Relaxed structures: Pm-3n V3Sn(100) on Fm-3m Au(110)

3 cells of V3Sn(100) on 6 of Au(110), with [010] along [1-1-2]; the film is strained by +2.2% and −3.6% in the plane and +1.0% along its normal. The learned potential PET-MAD placed the film on the substrate, for up to three pairs of terminations. DFT then relaxed up to 6 Å on each side of the interface, with the rest of the substrate held and the rest of the film rigid, and the same atoms of each slab alone.

The interface (48 Au, 15 Sn and 45 V atoms), relaxed in r2SCAN+rVV10:
108
Lattice="2.9074 4.1116 0 -11.6294 8.2232 0 0 0 35.84" pbc="T T F"
Au -1.448 2.052 6.555
Au -7.262 6.164 6.555
Au -4.355 6.164 6.555
Au -1.447 6.164 6.555
Au -10.17 10.275 6.555
Au -7.262 10.275 6.555
Au -5.81 4.108 7.814
Au -2.903 4.108 7.814
Au 0.005 4.108 7.814
Au -11.625 8.22 7.814
Au -8.717 8.22 7.814
Au -5.81 8.22 7.814
Au -1.45 2.054 9.398
Au -7.264 6.166 9.398
Au -4.357 6.166 9.398
Au -1.45 6.166 9.398
Au -10.172 10.278 9.398
Au -7.264 10.278 9.398
Au 0.002 0.001 10.812
Au -5.813 4.112 10.812
Au -2.906 4.112 10.812
Au 0.002 4.112 10.812
Au -8.72 8.224 10.812
Au -5.813 8.224 10.812
Au -7.298 6.162 12.214
Au -4.354 6.164 12.236
Au -1.434 6.155 12.216
Au -1.438 2.063 12.294
Au 1.439 2.1 12.307
Au -7.316 10.283 12.26
Au -2.857 4.077 13.716
Au -5.877 4.172 13.686
Au -8.801 8.208 13.661
Au -5.867 8.17 13.707
Au 0.003 0.078 13.788
Au 0.012 4.153 13.824
Au -7.402 6.136 15.05
Au -1.585 6.303 15.001
Au -4.288 6.098 15.075
Au -7.353 10.146 15.155
Au -1.386 2.057 15.318
Au 1.487 2.243 15.286
Au -8.738 8.026 16.517
Au -5.685 7.858 16.692
Au -3.09 3.713 16.775
Au -5.92 4.746 16.843
Au -0.49 4.682 16.826
Au -11.405 8.396 16.767
V 1.13 2.929 17.837
V -3.507 6.294 17.768
V -7.237 9.703 17.816
Sn -0.776 1.325 19.07
Sn -4.604 4.05 19.137
V -5.607 6.544 19.11
Sn -8.255 7.038 19.064
V -9.63 9.355 19.139
V -1.839 3.829 19.154
V -0.514 5.791 19.165
V -4.444 8.57 19.152
V -8.163 11.293 19.286
V 0.726 3.361 20.195
V -3.112 6.107 20.186
V -6.846 9.077 20.187
V 0.303 0.672 21.565
V -1.644 2.062 21.591
V -3.558 3.418 21.575
V -5.543 4.814 21.595
Sn -1.152 4.796 21.615
V -7.453 6.153 21.578
V -9.417 7.516 21.577
Sn -5.031 7.531 21.596
Sn -8.921 10.248 21.625
V 0.789 3.42 22.879
V -3.097 6.165 22.883
V -6.953 8.925 22.882
Sn -0.66 1.364 24.062
V -1.847 3.798 24.064
Sn -4.537 4.105 24.062
V -0.443 5.785 24.065
V -5.724 6.539 24.064
Sn -8.413 6.846 24.062
V -4.319 8.527 24.065
V -9.6 9.28 24.064
V -8.196 11.268 24.065
V 0.799 3.417 25.242
V -3.077 6.158 25.242
V -6.954 8.899 25.242
Sn -1.14 4.785 26.449
Sn -5.016 7.526 26.449
Sn -8.893 10.268 26.449
V 0.326 0.665 26.605
V -1.638 2.055 26.612
V -3.551 3.406 26.605
V -5.514 4.796 26.612
V -7.427 6.147 26.605
V -9.391 7.537 26.612
V 0.799 3.418 27.892
V -3.078 6.159 27.892
V -6.954 8.9 27.892
V -1.821 3.812 28.803
V -0.45 5.755 28.805
V -5.697 6.553 28.803
V -4.327 8.496 28.805
V -9.574 9.294 28.803
V -8.203 11.238 28.805
Sn -0.65 1.358 29.244
Sn -4.526 4.099 29.244
Sn -8.402 6.84 29.244

The strained slab of Pm-3n V3Sn(100) alone (15 Sn and 45 V atoms), relaxed in r2SCAN+rVV10:
60
Lattice="2.9074 4.1116 0 -11.6294 8.2232 0 0 0 25.6" pbc="T T F"
V 0.743 3.456 7.239
V -2.615 5.828 7.178
V -7.472 9.279 7.174
Sn -4.583 4.136 8.001
Sn -8.406 6.855 7.998
Sn -0.68 1.378 8.095
V -1.865 3.82 8.393
V -0.469 5.794 8.392
V -5.734 6.564 8.445
V -4.348 8.538 8.446
V -9.616 9.31 8.388
V -8.217 11.276 8.39
V -3.122 6.188 9.345
V -6.96 8.914 9.345
V 0.77 3.437 9.357
V 0.299 0.691 10.707
V -1.66 2.074 10.702
V -3.585 3.435 10.658
V -5.543 4.822 10.669
V -7.451 6.17 10.672
V -9.408 7.555 10.653
Sn -1.177 4.816 10.799
Sn -5.042 7.551 10.823
Sn -8.908 10.284 10.797
V 0.772 3.437 12.065
V -3.093 6.17 12.068
V -6.993 8.928 12.068
Sn -0.685 1.383 13.213
V -1.873 3.818 13.214
Sn -4.562 4.125 13.213
V -0.468 5.805 13.216
V -5.749 6.559 13.214
Sn -8.438 6.866 13.213
V -4.344 8.546 13.216
V -9.626 9.3 13.214
V -8.221 11.287 13.216
V 0.774 3.437 14.393
V -3.103 6.178 14.393
V -6.979 8.919 14.393
Sn -1.165 4.805 15.6
Sn -5.041 7.546 15.6
Sn -8.918 10.287 15.6
V 0.3 0.684 15.757
V -1.663 2.075 15.763
V -3.576 3.425 15.757
V -5.54 4.816 15.763
V -7.452 6.166 15.757
V -9.416 7.557 15.763
V 0.773 3.438 17.043
V -3.103 6.178 17.043
V -6.979 8.92 17.043
V -1.846 3.831 17.954
V -0.475 5.775 17.957
V -5.722 6.572 17.954
V -4.352 8.516 17.957
V -9.599 9.313 17.954
V -8.228 11.257 17.957
Sn -0.675 1.378 18.395
Sn -4.551 4.119 18.395
Sn -8.428 6.86 18.395

The interface (48 Au, 15 Sn and 45 V atoms), relaxed in r2SCAN+rVV10:
108
Lattice="2.9074 4.1116 0 -11.6294 8.2232 0 0 0 38.4" pbc="T T F"
Au -1.448 2.052 7.657
Au -7.262 6.164 7.657
Au -4.355 6.164 7.657
Au -1.447 6.164 7.657
Au -10.17 10.275 7.657
Au -7.262 10.275 7.657
Au -5.81 4.108 8.915
Au -2.903 4.108 8.915
Au 0.005 4.108 8.915
Au -11.625 8.22 8.915
Au -8.717 8.22 8.915
Au -5.81 8.22 8.915
Au -1.45 2.054 10.499
Au -7.264 6.166 10.499
Au -4.357 6.166 10.499
Au -1.45 6.166 10.499
Au -10.172 10.278 10.499
Au -7.264 10.278 10.499
Au 0.002 0.001 11.914
Au -5.813 4.112 11.914
Au -2.906 4.112 11.914
Au 0.002 4.112 11.914
Au -8.72 8.224 11.914
Au -5.813 8.224 11.914
Au -4.344 6.164 13.321
Au -7.303 10.266 13.339
Au -1.433 2.092 13.43
Au 1.411 2.116 13.376
Au -7.294 6.106 13.384
Au -1.385 6.163 13.382
Au -8.783 8.187 14.742
Au -0.028 0.08 14.783
Au -5.721 4.098 14.799
Au -2.79 4.138 14.799
Au -5.925 8.115 14.755
Au 0.035 4.23 15.042
Au -4.34 6.24 16.143
Au -7.292 10.199 16.195
Au 1.479 2.185 16.256
Au -7.359 5.747 16.319
Au -1.368 6.295 16.328
Au -1.361 2.287 16.876
Au -8.753 8.141 17.549
Au -11.457 8.308 17.546
Au -3.03 4.369 17.572
Au -6.072 7.763 17.588
Au -3.071 8.06 18.148
Au 0.19 4.271 18.24
Sn -1.658 5.949 19.561
V -0.276 1.699 19.714
V -2.083 3.1 19.746
Sn -5.3 9.05 19.741
Sn -9.416 11.156 19.731
V -5.759 6.197 19.818
V -7.696 7.58 19.89
V -9.94 8.511 19.879
V -4.007 4.565 19.954
V 0.308 4.571 20.963
V -3.458 7.431 20.999
V -7.34 10.146 21.089
V -3.82 2.87 22.118
V -11.549 8.294 22.133
Sn -1.139 2.492 22.222
V -2.216 5 22.165
V -6.08 7.828 22.159
V 1.54 2.249 22.299
Sn -4.908 5.388 22.287
V -7.579 5.689 22.292
Sn -8.809 8.093 22.29
V 0.326 4.547 23.395
V -3.45 7.434 23.416
V -7.355 10.14 23.436
V -0.083 1.897 24.707
V -2.042 3.283 24.708
V -3.96 4.638 24.707
V -5.919 6.024 24.708
Sn -1.548 6.016 24.709
V -7.837 7.379 24.707
V -9.795 8.765 24.708
Sn -5.424 8.757 24.709
Sn -9.301 11.498 24.709
V 0.391 4.648 25.981
V -3.486 7.389 25.981
V -7.362 10.13 25.981
Sn -1.064 2.593 27.147
Sn -4.941 5.334 27.147
Sn -8.817 8.075 27.147
V -3.759 2.896 27.172
V -2.248 5.032 27.17
V -7.635 5.637 27.172
V -6.124 7.773 27.17
V -11.512 8.379 27.172
V -10.001 10.514 27.17
V 0.389 4.652 28.483
V -3.488 7.393 28.483
V -7.364 10.134 28.483
V -0.232 2.006 29.655
V -1.891 3.18 29.663
V -4.109 4.747 29.655
V -5.767 5.921 29.663
Sn -1.55 6.02 29.749
V -7.985 7.489 29.655
V -9.644 8.662 29.663
Sn -5.427 8.761 29.749
Sn -9.303 11.502 29.749
V 0.393 4.66 30.742
V -3.483 7.401 30.742
V -7.36 10.142 30.742

The strained slab of Pm-3n V3Sn(100) alone (15 Sn and 45 V atoms), relaxed in r2SCAN+rVV10:
60
Lattice="2.9074 4.1116 0 -11.6294 8.2232 0 0 0 25.6" pbc="T T F"
Sn -1.561 5.996 7.155
Sn -5.446 8.725 7.154
Sn -9.315 11.48 7.153
V 0.063 1.76 7.685
V -2.22 3.377 7.685
V -3.813 4.505 7.684
V -6.103 6.11 7.682
V -7.697 7.232 7.685
V -9.967 8.861 7.683
V 0.386 4.64 8.633
V -3.512 7.349 8.633
V -7.387 10.093 8.634
V 0.079 0.113 9.841
V -3.78 2.84 9.841
V -2.257 5.036 9.837
V -7.673 5.58 9.838
V -6.129 7.762 9.842
V -9.991 10.505 9.836
Sn -1.067 2.586 9.977
Sn -4.968 5.294 9.977
Sn -8.842 8.037 9.977
V 0.387 4.637 11.077
V -3.51 7.349 11.077
V -7.384 10.092 11.076
V -0.101 1.869 12.385
V -2.06 3.256 12.386
V -3.978 4.61 12.385
V -5.936 5.997 12.386
Sn -1.565 5.988 12.387
V -7.854 7.351 12.385
V -9.813 8.738 12.386
Sn -5.442 8.729 12.387
Sn -9.318 11.471 12.387
V 0.373 4.62 13.66
V -3.503 7.361 13.66
V -7.379 10.102 13.66
Sn -1.082 2.565 14.825
V -2.265 5.004 14.849
Sn -4.958 5.306 14.825
V -6.142 7.745 14.849
Sn -8.835 8.047 14.825
V -10.018 10.486 14.849
V -3.776 2.869 14.85
V -7.653 5.61 14.85
V -11.529 8.351 14.85
V 0.371 4.624 16.161
V -3.505 7.365 16.161
V -7.382 10.106 16.161
V -0.25 1.978 17.333
V -1.908 3.152 17.342
V -4.127 4.72 17.333
V -5.785 5.893 17.342
V -8.003 7.461 17.333
V -9.661 8.634 17.342
Sn -1.568 5.992 17.427
Sn -5.444 8.733 17.427
Sn -9.321 11.474 17.427
V 0.375 4.632 18.421
V -3.501 7.373 18.421
V -7.378 10.115 18.421
